Relaxed structures from a DFT study of Be on Sn's site in free-standing monolayer 1T-SnS2

They can include metastable forms and reference structures, such as a clean host or a free molecule. Learned potentials proposed many of the starting structures, and made any amorphous part.

A slab (BeS72Sn35, charge -1, net moment 1 μB), relaxed in r2SCAN+rVV10:
108
Lattice="21.931 0 0 -10.9655 18.9928 0 0 0 19" pbc="T T F"
S 5.565 1.142 7.778
S 7.293 10.519 7.846
S 5.454 13.708 7.848
S 9.113 13.664 7.827
S -7.287 16.933 7.838
S 10.841 16.927 7.822
S 9.168 1.059 7.872
S 12.837 1.051 7.919
S 7.317 4.233 7.88
S 10.996 4.214 7.89
S 14.674 4.2 7.946
S -1.812 7.378 7.926
S 1.798 7.379 7.903
S 5.465 7.355 7.878
S 9.148 7.372 7.875
S 12.817 7.373 7.9
S 16.47 7.367 7.924
S 3.633 10.544 7.853
S 10.976 10.539 7.874
S -3.659 10.559 7.884
S -0.016 10.556 7.878
S 14.615 10.568 7.901
S -5.502 13.722 7.876
S -1.844 13.725 7.871
S 1.807 13.728 7.866
S 12.78 13.761 7.919
S -3.671 16.897 7.878
S -0.001 16.894 7.889
S 3.649 16.897 7.908
S 7.269 16.899 7.906
S 16.518 1.049 7.992
S 0.008 4.197 8.019
S 3.585 4.159 7.972
S 18.357 4.154 8.04
S 1.665 0.93 8.163
S 20.252 0.994 8.158
Be 10.922 18.807 8.797
Sn 3.784 0.092 9.107
Sn 7.334 0.006 9.322
Sn 9.155 3.172 9.336
Sn 7.313 6.334 9.347
Sn 1.817 9.493 9.34
Sn 5.466 9.49 9.32
Sn 9.135 9.485 9.328
Sn 7.287 12.637 9.304
Sn 10.951 12.649 9.34
Sn -3.675 12.673 9.344
Sn -0.013 12.665 9.333
Sn 3.643 12.656 9.317
Sn -5.533 15.828 9.339
Sn -1.841 15.83 9.341
Sn 9.119 15.769 9.261
Sn 10.989 0.002 9.359
Sn 5.479 3.21 9.363
Sn 12.827 3.16 9.378
Sn -3.63 6.325 9.411
Sn 0.002 6.317 9.436
Sn 3.634 6.335 9.363
Sn 10.982 6.327 9.352
Sn 14.644 6.322 9.388
Sn -5.483 9.507 9.361
Sn -1.836 9.496 9.358
Sn 12.801 9.496 9.357
Sn 14.595 12.698 9.376
Sn 1.826 15.826 9.351
Sn 5.481 15.811 9.353
Sn 12.652 15.895 9.384
Sn 3.7 18.985 9.408
Sn 16.507 3.155 9.463
Sn 7.389 18.983 9.462
Sn -1.727 3.117 9.613
Sn 1.755 3.134 9.577
S -5.568 17.987 10.75
S 3.712 2.021 10.821
S 7.319 2.105 10.787
S 10.967 2.11 10.819
S 5.505 5.285 10.832
S 9.147 5.27 10.809
S 12.793 5.272 10.836
S 7.304 8.434 10.795
S 10.962 8.432 10.809
S 14.618 8.444 10.832
S -3.669 8.486 10.838
S 0.003 8.482 10.838
S 3.672 8.476 10.804
S -5.497 11.625 10.816
S -1.838 11.629 10.806
S 1.821 11.617 10.793
S 5.472 11.592 10.779
S 9.11 11.569 10.782
S 12.776 11.595 10.821
S 7.278 14.704 10.779
S 10.857 14.674 10.831
S -3.672 14.8 10.8
S -0.011 14.778 10.804
S 3.639 14.754 10.804
S 1.825 17.93 10.837
S -1.844 17.951 10.812
S 10.963 18.373 10.849
S 14.624 2.099 10.877
S 16.443 5.29 10.888
S -1.86 5.373 10.925
S 1.904 5.373 10.899
S -7.271 14.773 10.851
S 5.493 17.888 10.878
S 18.278 2.081 10.979
S 9.072 17.647 11.042
S 0.043 2.564 11.222

A slab (BeS72Sn35, charge -1, net moment 1 μB), relaxed in HSE06:
108
Lattice="21.9573 0 0 -10.9787 19.0156 0 0 0 19" pbc="T T F"
S 12.824 13.722 7.826
S 9.142 13.757 7.821
S -7.293 16.911 7.812
S 10.998 16.942 7.77
S 1.776 1.095 7.916
S 5.488 1.071 7.889
S 9.152 1.058 7.895
S 12.829 1.059 7.928
S 7.308 4.224 7.902
S 10.996 4.217 7.909
S 5.471 7.383 7.904
S 9.151 7.385 7.881
S 12.834 7.375 7.908
S -3.647 10.542 7.919
S -0.011 10.549 7.923
S 14.661 10.539 7.885
S 3.643 10.56 7.886
S 7.313 10.567 7.858
S 10.985 10.555 7.851
S -5.477 13.724 7.862
S -1.829 13.729 7.89
S 1.819 13.736 7.889
S 5.473 13.744 7.865
S -3.651 16.908 7.871
S -0.001 16.907 7.896
S 3.654 16.919 7.917
S 7.274 16.966 7.912
S 16.526 1.062 8.025
S 3.589 4.193 7.995
S 14.69 4.202 7.982
S 16.514 7.34 7.972
S -1.815 7.356 8.009
S 1.793 7.376 7.959
S 18.416 4.105 8.149
S -0.054 4.182 8.111
S 20.43 0.812 8.503
Be -10.561 18.761 8.833
Sn -9.172 15.9 9.238
Sn 9.195 15.926 9.234
Sn 3.583 0.012 9.294
Sn 7.283 0.005 9.333
Sn 9.138 3.169 9.344
Sn 7.312 6.336 9.342
Sn 10.981 6.34 9.342
Sn 5.49 9.514 9.326
Sn 9.15 9.516 9.304
Sn 12.812 9.514 9.324
Sn -7.328 12.693 9.303
Sn -3.668 12.677 9.338
Sn -0.006 12.672 9.347
Sn 3.657 12.672 9.326
Sn 7.332 12.703 9.292
Sn 10.98 12.703 9.267
Sn -1.846 15.849 9.334
Sn 1.822 15.844 9.347
Sn 5.493 15.835 9.345
Sn -5.513 15.86 9.295
Sn 10.962 0.001 9.353
Sn 5.457 3.165 9.366
Sn 12.817 3.17 9.383
Sn 3.645 6.326 9.389
Sn 14.653 6.331 9.398
Sn -5.48 9.5 9.369
Sn -1.828 9.493 9.401
Sn 1.829 9.495 9.37
Sn 3.648 19.011 9.4
Sn 16.508 3.164 9.503
Sn -3.624 6.303 9.479
Sn 0.012 6.307 9.503
Sn 7.273 18.974 9.534
Sn 1.761 3.092 9.551
Sn -1.702 3.087 9.777
S -9.368 18.047 10.532
S 9.16 11.638 10.733
S 12.795 11.638 10.746
S -7.354 14.818 10.724
S 7.359 14.812 10.737
S 10.972 14.807 10.7
S 3.709 2.063 10.848
S 7.324 2.11 10.794
S 10.968 2.112 10.805
S 5.519 5.288 10.817
S 9.155 5.288 10.79
S 12.795 5.289 10.823
S 3.691 8.491 10.805
S 7.333 8.468 10.77
S 10.976 8.466 10.77
S 14.624 8.468 10.81
S -5.511 11.644 10.782
S -1.839 11.64 10.808
S 1.835 11.633 10.793
S 5.511 11.644 10.758
S -3.682 14.799 10.768
S -0.012 14.792 10.789
S 3.655 14.775 10.785
S 1.795 17.949 10.814
S 9.133 17.931 10.823
S -5.537 17.951 10.752
S -1.857 17.959 10.786
S 14.611 2.097 10.869
S 16.445 5.298 10.911
S 1.901 5.352 10.908
S -3.678 8.488 10.86
S 0.011 8.491 10.867
S 5.411 17.903 10.88
S 18.25 2.056 11.019
S -1.85 5.371 11.01
S 0.119 2.378 11.23

A slab (BeS72Sn35, charge -2), relaxed in r2SCAN+rVV10:
108
Lattice="21.931 0 0 -10.9655 18.9928 0 0 0 19" pbc="T T F"
S 9.118 1.049 7.926
S 12.815 1.048 7.927
S 7.281 4.207 7.942
S 10.966 4.214 7.914
S 14.65 4.204 7.937
S -1.812 7.378 7.944
S 5.465 7.375 7.94
S 9.129 7.392 7.92
S 12.799 7.39 7.914
S 16.466 7.372 7.927
S -3.652 10.552 7.904
S 0.003 10.55 7.91
S 3.656 10.553 7.919
S 7.313 10.573 7.94
S 10.963 10.584 7.942
S 14.616 10.572 7.925
S -5.483 13.732 7.935
S -1.826 13.717 7.903
S 1.832 13.717 7.911
S -3.667 16.877 7.936
S 0.003 16.88 7.905
S 3.671 16.874 7.946
S 5.409 1.028 8.018
S 16.525 1.025 8.024
S -0.001 4.22 8.02
S 3.592 4.175 8.026
S 18.341 4.17 8.023
S 1.817 7.38 7.951
S 5.484 13.731 7.952
S 9.148 13.795 8.027
S 12.779 13.795 8.018
S -7.312 16.884 8.009
S 7.313 16.883 8.022
S 1.753 1.016 8.05
S 20.177 1.014 8.056
S 10.963 16.965 8.05
Be 0 -0.001 8.459
Sn 10.967 -0.001 9.375
Sn 5.437 3.139 9.443
Sn 16.494 3.141 9.441
Sn 9.124 3.161 9.383
Sn 12.808 3.161 9.382
Sn -3.632 6.307 9.418
Sn 3.634 6.307 9.43
Sn 7.299 6.322 9.391
Sn 10.966 6.331 9.369
Sn 14.633 6.322 9.382
Sn -5.481 9.498 9.374
Sn -1.828 9.489 9.377
Sn 1.829 9.489 9.386
Sn 5.482 9.498 9.392
Sn 9.141 9.511 9.392
Sn 12.791 9.511 9.384
Sn -7.321 12.694 9.413
Sn -3.663 12.665 9.371
Sn 0 12.662 9.365
Sn 3.663 12.665 9.387
Sn 7.321 12.693 9.428
Sn 10.966 12.714 9.443
Sn -5.501 15.839 9.444
Sn -1.834 15.833 9.371
Sn 1.835 15.832 9.379
Sn -3.686 18.986 9.416
Sn 3.689 18.987 9.418
Sn 0.001 6.31 9.457
Sn 5.502 15.839 9.459
Sn -1.729 3.089 9.577
Sn 1.73 3.089 9.569
Sn 9.155 15.95 9.574
Sn -9.156 15.951 9.563
Sn -7.426 18.948 9.562
Sn 7.428 18.948 9.577
S 10.966 2.116 10.838
S 9.148 5.279 10.842
S 12.787 5.281 10.838
S 10.968 8.432 10.842
S 14.618 8.439 10.838
S -3.666 8.46 10.846
S -5.472 11.59 10.843
S -1.827 11.61 10.83
S 1.823 11.61 10.839
S -0.002 14.771 10.831
S -1.806 17.937 10.844
S 1.807 17.939 10.848
S 7.329 2.119 10.875
S 14.604 2.121 10.876
S -1.853 5.339 10.927
S 1.852 5.336 10.931
S 5.501 5.283 10.883
S 16.431 5.287 10.876
S 7.317 8.438 10.851
S -0.002 8.473 10.865
S 3.664 8.46 10.86
S 5.473 11.591 10.86
S 9.141 11.587 10.884
S 12.796 11.587 10.875
S -7.269 14.722 10.917
S 7.271 14.721 10.932
S -3.629 14.758 10.853
S 3.628 14.759 10.866
S -5.418 17.927 10.918
S 5.417 17.93 10.928
S 3.663 2.112 10.963
S 18.267 2.117 10.969
S 10.969 14.765 10.964
S 0.003 2.269 11.096
S -9.006 17.862 11.082
S 9.006 17.86 11.097

A slab (BeS72Sn35, charge -2), relaxed in r2SCAN+rVV10:
108
Lattice="21.931 0 0 -10.9655 18.9928 0 0 0 19" pbc="T T F"
S -7.321 16.889 7.848
S 1.762 1.093 7.888
S 5.471 1.063 7.895
S 9.149 1.054 7.91
S 7.314 4.218 7.905
S 10.996 4.208 7.93
S 1.8 7.388 7.922
S 5.478 7.38 7.898
S 9.151 7.379 7.907
S 12.821 7.367 7.931
S -3.66 10.547 7.913
S 14.628 10.543 7.913
S -0.015 10.554 7.905
S 3.643 10.558 7.886
S 7.314 10.558 7.897
S 10.971 10.55 7.905
S -5.493 13.719 7.885
S -1.838 13.723 7.892
S 1.818 13.728 7.903
S 5.468 13.739 7.919
S 12.781 13.724 7.895
S -3.662 16.891 7.884
S 0.001 16.888 7.91
S 10.9 16.921 7.888
S 12.842 1.047 7.961
S -0.024 4.22 8.022
S 3.606 4.199 7.953
S 14.679 4.188 7.991
S 16.48 7.349 7.964
S -1.822 7.373 7.964
S 9.133 13.77 7.952
S 3.669 16.885 7.96
S 7.3 16.904 8.019
S 16.57 1.024 8.085
S 18.365 4.133 8.087
S 20.35 0.914 8.274
Be -10.684 18.83 8.825
Sn 3.535 0.018 9.326
Sn 5.478 9.499 9.35
Sn -5.529 15.854 9.334
Sn 12.717 15.923 9.326
Sn 7.266 0.008 9.357
Sn 10.969 0 9.385
Sn 5.449 3.16 9.367
Sn 9.137 3.16 9.371
Sn 12.827 3.153 9.419
Sn 3.639 6.32 9.374
Sn 7.307 6.325 9.364
Sn 10.979 6.324 9.38
Sn 14.649 6.309 9.421
Sn -5.48 9.494 9.389
Sn -1.831 9.488 9.39
Sn 1.826 9.491 9.363
Sn 9.142 9.503 9.364
Sn 12.797 9.5 9.373
Sn -3.674 12.674 9.358
Sn -0.007 12.667 9.358
Sn 3.659 12.667 9.361
Sn 7.312 12.681 9.372
Sn 10.953 12.694 9.366
Sn 14.592 12.697 9.359
Sn -1.847 15.838 9.357
Sn 1.833 15.835 9.386
Sn 1.755 3.101 9.499
Sn 16.523 3.122 9.513
Sn -3.616 6.29 9.458
Sn 0.007 6.303 9.459
Sn 5.51 15.836 9.455
Sn 9.157 15.923 9.497
Sn 3.71 18.98 9.454
Sn -1.695 3.052 9.641
Sn 7.475 18.935 9.639
S -9.411 18.095 10.59
S 7.311 2.114 10.827
S 5.505 5.281 10.833
S 9.144 5.275 10.834
S 7.314 8.439 10.819
S 10.969 8.437 10.835
S 3.672 8.463 10.821
S -5.504 11.635 10.826
S -1.84 11.626 10.827
S 1.821 11.611 10.819
S 5.473 11.583 10.82
S 9.144 11.586 10.833
S 12.79 11.605 10.828
S -7.348 14.821 10.796
S -3.681 14.788 10.807
S -0.022 14.775 10.825
S -5.543 17.947 10.795
S -1.861 17.942 10.823
S 3.691 2.091 10.857
S 10.96 2.109 10.852
S 14.612 2.106 10.925
S 1.891 5.339 10.888
S 12.79 5.277 10.87
S 16.448 5.285 10.927
S 14.618 8.447 10.855
S -3.666 8.477 10.87
S 0.009 8.477 10.86
S 3.629 14.748 10.857
S 7.287 14.686 10.886
S 11 14.751 10.856
S 1.792 17.93 10.866
S -1.829 5.344 10.961
S 5.423 17.905 10.957
S 18.294 2.099 11.05
S 8.976 17.726 11.15
S 0.103 2.356 11.152

A slab (BeS72Sn35, charge -2), relaxed in r2SCAN+rVV10:
108
Lattice="21.931 0 0 -10.9655 18.9928 0 0 0 19" pbc="T T F"
S 1.944 1.249 7.845
S -7.354 16.88 7.934
S 5.521 1.074 7.972
S 9.165 1.053 8.028
S 7.33 4.231 8.018
S 10.995 4.207 8.039
S 3.657 4.28 8.031
S 1.811 7.413 8.039
S 5.493 7.408 8.033
S 9.15 7.38 8.032
S 12.817 7.366 8.035
S 7.303 10.544 8.036
S 10.965 10.535 8.025
S 14.625 10.544 8.02
S -3.657 10.56 8.032
S -0.012 10.568 8.043
S 3.644 10.563 8.039
S -5.498 13.725 8.002
S -1.838 13.727 8.031
S 9.103 13.681 8.032
S 12.766 13.716 8.004
S -3.661 16.89 8
S -0.004 16.885 8.047
S 10.851 16.892 8.031
S 12.831 1.04 8.065
S 16.516 1.03 8.108
S 18.359 4.138 8.137
S -0.029 4.245 8.067
S 14.669 4.19 8.073
S -1.818 7.392 8.06
S 16.48 7.356 8.054
S 1.813 13.726 8.05
S 5.46 13.712 8.051
S 3.647 16.877 8.069
S 7.275 16.858 8.062
S 20.364 0.901 8.3
Sn 3.481 0.066 9.334
Sn -5.55 15.877 9.437
Sn 12.707 15.921 9.435
Sn 7.252 0.02 9.466
Sn 10.962 0.004 9.51
Sn 1.78 3.083 9.498
Sn 5.445 3.163 9.452
Sn 9.135 3.159 9.487
Sn 12.825 3.152 9.516
Sn -3.608 6.291 9.533
Sn 0.016 6.297 9.542
Sn 3.65 6.323 9.497
Sn 7.307 6.321 9.493
Sn 10.98 6.319 9.494
Sn 14.653 6.308 9.511
Sn -5.477 9.496 9.492
Sn -1.832 9.49 9.51
Sn 1.821 9.488 9.503
Sn 5.479 9.49 9.501
Sn 9.141 9.488 9.496
Sn 12.803 9.491 9.484
Sn 7.303 12.649 9.507
Sn -3.683 12.683 9.486
Sn -0.018 12.668 9.507
Sn 3.647 12.66 9.511
Sn 10.961 12.668 9.481
Sn 14.589 12.698 9.466
Sn -1.864 15.844 9.492
Sn 1.818 15.833 9.523
Sn 5.49 15.826 9.534
Sn 9.127 15.808 9.508
Be 10.68 18.498 9.503
Sn 3.703 18.984 9.543
Sn 16.525 3.132 9.568
Sn 7.436 18.965 9.576
Sn -1.684 3.049 9.667
S -9.401 18.088 10.705
S 3.691 2.099 10.929
S 7.31 2.123 10.937
S -5.512 11.631 10.939
S 12.795 11.595 10.941
S -7.364 14.819 10.901
S -3.705 14.799 10.93
S -5.595 17.97 10.865
S -1.87 17.951 10.947
S 10.972 2.114 10.969
S 14.635 2.103 11.004
S -1.829 5.32 11.025
S 1.878 5.308 10.963
S 5.513 5.274 10.956
S 9.157 5.273 10.955
S 12.807 5.272 10.971
S 16.459 5.275 11.002
S 7.324 8.434 10.962
S 10.981 8.431 10.955
S 14.626 8.438 10.957
S -3.669 8.464 10.971
S -0.001 8.462 10.978
S 3.668 8.459 10.964
S -1.853 11.624 10.961
S 1.814 11.612 10.969
S 5.478 11.593 10.972
S 9.144 11.582 10.961
S 7.297 14.724 10.984
S 10.964 14.73 10.953
S -0.031 14.782 10.968
S 3.639 14.762 10.985
S 9.205 17.845 10.98
S 1.817 17.939 10.986
S 5.496 17.915 11.008
S 18.296 2.075 11.071
S 0.111 2.312 11.155

A slab (BeS72Sn35, charge -2), relaxed in HSE06:
108
Lattice="21.9573 0 0 -10.9787 19.0156 0 0 0 19" pbc="T T F"
S 9.129 1.05 7.941
S 12.828 1.05 7.942
S 10.979 4.218 7.931
S 5.474 7.381 7.942
S 9.142 7.398 7.931
S 12.815 7.398 7.93
S 16.484 7.381 7.941
S -3.658 10.565 7.917
S 0 10.562 7.916
S 3.658 10.565 7.918
S 7.323 10.584 7.942
S 14.634 10.584 7.941
S -5.489 13.748 7.949
S -1.831 13.734 7.916
S 1.832 13.734 7.916
S -3.672 16.895 7.949
S 0 16.9 7.918
S 5.413 1.026 8.03
S 16.545 1.026 8.031
S 0 4.224 8.02
S 3.595 4.174 8.031
S 7.292 4.21 7.952
S 14.665 4.21 7.952
S 18.362 4.174 8.031
S -1.817 7.387 7.95
S 1.817 7.387 7.95
S 10.979 10.596 7.952
S 5.49 13.748 7.95
S 9.161 13.815 8.031
S 12.796 13.815 8.03
S -7.321 16.903 8.019
S 3.672 16.895 7.95
S 7.321 16.903 8.02
S 1.754 1.013 8.064
S 20.203 1.013 8.064
S 10.979 16.99 8.063
Be 0 0 8.456
Sn 5.442 3.142 9.435
Sn 16.515 3.142 9.435
Sn 9.134 3.163 9.382
Sn 12.823 3.163 9.382
Sn -3.636 6.313 9.411
Sn 0 6.314 9.445
Sn 3.636 6.313 9.412
Sn 7.306 6.328 9.383
Sn 10.979 6.338 9.368
Sn 14.651 6.328 9.382
Sn -5.486 9.509 9.374
Sn -1.831 9.499 9.372
Sn 1.831 9.499 9.373
Sn 5.486 9.509 9.375
Sn 9.151 9.524 9.383
Sn 12.806 9.524 9.382
Sn -7.329 12.71 9.411
Sn -3.668 12.681 9.372
Sn 0 12.677 9.358
Sn 3.668 12.68 9.373
Sn 7.329 12.71 9.412
Sn 10.979 12.732 9.435
Sn -5.51 15.858 9.444
Sn -1.837 15.851 9.372
Sn 1.837 15.851 9.373
Sn 5.51 15.858 9.445
Sn -3.693 19.007 9.411
Sn 0 19.012 9.375
Sn 3.693 19.007 9.412
Sn -1.731 3.094 9.562
Sn 1.731 3.094 9.562
Sn -9.164 15.97 9.562
Sn 9.164 15.97 9.563
Sn -7.433 18.967 9.562
Sn 7.434 18.967 9.562
S 10.978 2.116 10.822
S 9.155 5.286 10.824
S 12.802 5.286 10.824
S 7.322 8.45 10.823
S 10.979 8.444 10.824
S 14.636 8.45 10.822
S -3.669 8.469 10.828
S 0 8.48 10.838
S 3.669 8.469 10.828
S -5.479 11.604 10.827
S -1.827 11.622 10.81
S 1.827 11.622 10.811
S 5.479 11.604 10.828
S -3.634 14.775 10.837
S 0 14.786 10.81
S 3.634 14.775 10.838
S -1.81 17.958 10.827
S 1.81 17.958 10.828
S 3.665 2.115 10.941
S 7.333 2.12 10.855
S 14.624 2.12 10.856
S 18.292 2.116 10.941
S -1.855 5.348 10.903
S 1.855 5.348 10.903
S 5.503 5.29 10.856
S 16.455 5.29 10.855
S 9.149 11.605 10.856
S 12.809 11.605 10.855
S -7.274 14.735 10.902
S 7.275 14.735 10.903
S 10.979 14.784 10.941
S -5.42 17.947 10.902
S 5.42 17.947 10.903
S 0 2.299 11.084
S -8.988 17.866 11.084
S 8.988 17.866 11.084

A slab (BeS72Sn35, charge +2), relaxed in HSE06:
108
Lattice="21.9573 0 0 -10.9787 19.0156 0 0 0 19" pbc="T T F"
S 9.071 13.631 7.93
S 10.802 16.875 7.883
S 12.826 1.045 8.028
S 1.919 1.127 8.041
S 5.561 1.09 7.986
S 9.184 1.065 8.004
S 7.363 4.244 8
S 11.02 4.224 8.006
S 14.694 4.193 8.028
S 3.716 4.282 7.989
S 1.839 7.402 8.011
S 5.512 7.403 8
S 9.176 7.397 7.994
S 12.839 7.387 8.004
S 16.498 7.367 8.036
S 7.301 10.53 7.992
S -3.669 10.56 8.03
S -0.021 10.555 8.028
S 3.648 10.554 8.014
S 10.985 10.565 7.986
S 14.63 10.588 8.011
S -1.852 13.731 8.022
S 1.805 13.727 8.036
S 5.452 13.71 8.034
S -5.516 13.753 8.014
S 12.748 13.837 8.017
S -7.324 16.934 7.993
S -3.657 16.913 8.002
S -0.004 16.898 8.03
S 16.507 0.978 8.096
S 18.421 4.121 8.129
S -0.014 4.226 8.067
S -1.828 7.368 8.068
S 3.641 16.891 8.087
S 7.236 16.917 8.095
S 10.127 18.578 8.792
Sn 3.752 0.049 9.429
Sn 1.933 3.23 9.44
Sn 9.162 9.491 9.445
Sn 12.819 9.508 9.448
Sn 10.983 12.657 9.427
Sn 8.99 15.604 9.386
Sn 7.349 0.019 9.455
Sn 10.953 -0.001 9.478
Sn 5.547 3.198 9.457
Sn 9.179 3.181 9.461
Sn 12.819 3.173 9.471
Sn 16.485 3.161 9.495
Sn 7.353 6.345 9.457
Sn 11.003 6.341 9.452
Sn 14.653 6.338 9.468
Sn -3.653 6.37 9.524
Sn 0.055 6.391 9.493
Sn 3.704 6.359 9.462
Sn -5.495 9.529 9.475
Sn -1.839 9.522 9.495
Sn 1.824 9.509 9.469
Sn 5.485 9.477 9.465
Sn 3.605 12.629 9.481
Sn 7.26 12.575 9.459
Sn -7.33 12.712 9.461
Sn -3.68 12.687 9.475
Sn -0.036 12.666 9.479
Sn 5.373 15.74 9.532
Sn -1.857 15.846 9.469
Sn 1.763 15.816 9.506
Sn -9.118 15.94 9.502
Sn -5.487 15.874 9.452
Sn 3.553 18.994 9.529
Be 0.81 0.458 9.655
Sn -1.716 3.357 9.716
Sn 7.01 18.853 9.72
S 9.271 18.009 10.615
S 0.068 2.031 10.83
S 10.887 14.861 10.833
S -9.166 18.087 10.825
S 18.4 1.999 10.9
S 7.361 2.13 10.912
S 11.009 2.115 10.921
S 14.675 2.088 10.943
S 3.725 2.155 10.913
S 1.865 5.299 10.921
S 5.531 5.302 10.914
S 9.19 5.294 10.909
S 12.846 5.278 10.915
S 16.507 5.253 10.943
S 3.663 8.45 10.922
S 0.007 8.466 10.946
S 7.343 8.459 10.909
S 11.001 8.464 10.9
S 14.648 8.456 10.913
S -5.516 11.645 10.921
S -1.855 11.626 10.939
S 1.799 11.601 10.937
S 5.464 11.59 10.931
S 9.15 11.633 10.887
S 12.796 11.656 10.894
S 7.264 14.743 10.947
S -7.35 14.836 10.922
S -3.69 14.802 10.92
S -0.047 14.774 10.944
S -5.467 17.983 10.903
S -1.838 17.961 10.925
S -3.668 8.469 10.952
S 3.59 14.729 10.974
S 1.778 17.939 10.968
S -1.793 5.371 11.071
S 5.34 17.836 11.117

A slab (BeS72Sn35, charge +1, net moment 1 μB), relaxed in HSE06:
108
Lattice="21.9573 0 0 -10.9787 19.0156 0 0 0 19" pbc="T T F"
S 5.561 1.136 7.85
S 12.787 13.594 7.776
S 10.962 10.516 7.941
S 14.649 10.521 7.93
S -5.504 13.736 7.922
S -3.679 16.918 7.942
S -7.395 16.955 7.921
S 12.834 1.046 7.987
S 16.511 1.046 8.018
S 9.172 1.061 7.954
S 7.321 4.241 7.985
S 10.994 4.216 7.974
S 14.667 4.204 7.994
S -1.811 7.382 8.024
S 1.819 7.384 8.041
S 5.475 7.379 8.02
S 9.146 7.378 7.985
S 12.819 7.363 7.965
S 16.492 7.363 7.988
S 7.309 10.549 7.993
S -3.656 10.559 7.978
S -0.001 10.564 8.011
S 3.651 10.561 8.014
S -1.837 13.74 7.978
S 1.826 13.735 8.004
S 5.485 13.734 8.001
S 9.141 13.719 7.953
S -0.001 16.903 7.986
S 3.67 16.899 8.006
S 7.334 16.909 8.017
S 10.95 17 8.023
S 0.021 4.195 8.099
S 3.61 4.189 8.071
S 18.357 4.176 8.059
S 1.685 0.973 8.22
S 20.248 0.989 8.153
Be 10.943 18.953 8.862
Sn 12.749 15.644 9.086
Sn 3.796 0.138 9.191
Sn 14.647 12.63 9.343
Sn 7.353 0.01 9.378
Sn 10.998 -0.002 9.428
Sn 5.504 3.228 9.447
Sn 9.167 3.173 9.417
Sn 12.828 3.159 9.433
Sn 10.989 6.323 9.429
Sn 14.654 6.319 9.433
Sn 9.142 9.481 9.431
Sn 12.813 9.472 9.393
Sn 16.479 9.485 9.416
Sn 10.946 12.608 9.369
Sn -3.661 12.673 9.412
Sn 7.302 12.658 9.436
Sn -5.506 15.842 9.36
Sn -1.834 15.844 9.422
Sn 9.147 15.812 9.402
Sn 18.333 0.015 9.468
Sn 16.493 3.162 9.471
Sn -3.641 6.322 9.466
Sn -0.001 6.338 9.516
Sn 3.649 6.345 9.489
Sn 7.326 6.344 9.455
Sn -1.829 9.504 9.456
Sn 1.825 9.509 9.475
Sn 5.479 9.503 9.46
Sn -0.003 12.676 9.452
Sn 3.653 12.673 9.46
Sn 1.831 15.843 9.451
Sn 5.49 15.838 9.461
Sn 3.682 19.009 9.453
Sn -1.784 3.131 9.571
Sn 1.79 3.161 9.611
S -7.433 14.855 10.72
S 7.311 2.09 10.848
S -5.519 11.648 10.845
S 12.811 11.632 10.803
S -3.713 14.811 10.846
S 11.059 14.793 10.769
S -5.609 17.984 10.769
S 3.703 2.033 10.885
S 10.977 2.103 10.875
S 14.646 2.1 10.901
S 5.506 5.283 10.927
S 9.159 5.267 10.886
S 12.815 5.272 10.881
S 16.468 5.279 10.91
S 10.991 8.447 10.869
S -3.674 8.47 10.897
S -0.006 8.474 10.933
S 3.667 8.466 10.928
S 7.329 8.45 10.904
S 14.637 8.455 10.864
S -1.853 11.639 10.89
S 1.823 11.631 10.914
S 5.496 11.62 10.906
S 9.162 11.616 10.87
S -0.022 14.798 10.891
S 3.66 14.787 10.908
S 7.345 14.77 10.89
S 5.517 17.94 10.911
S -1.866 17.959 10.863
S 1.828 17.956 10.895
S 10.863 18.748 10.938
S 18.299 2.088 10.96
S -1.842 5.316 10.959
S 1.858 5.324 10.984
S 9.057 17.818 11.143
S -0.004 2.393 11.224
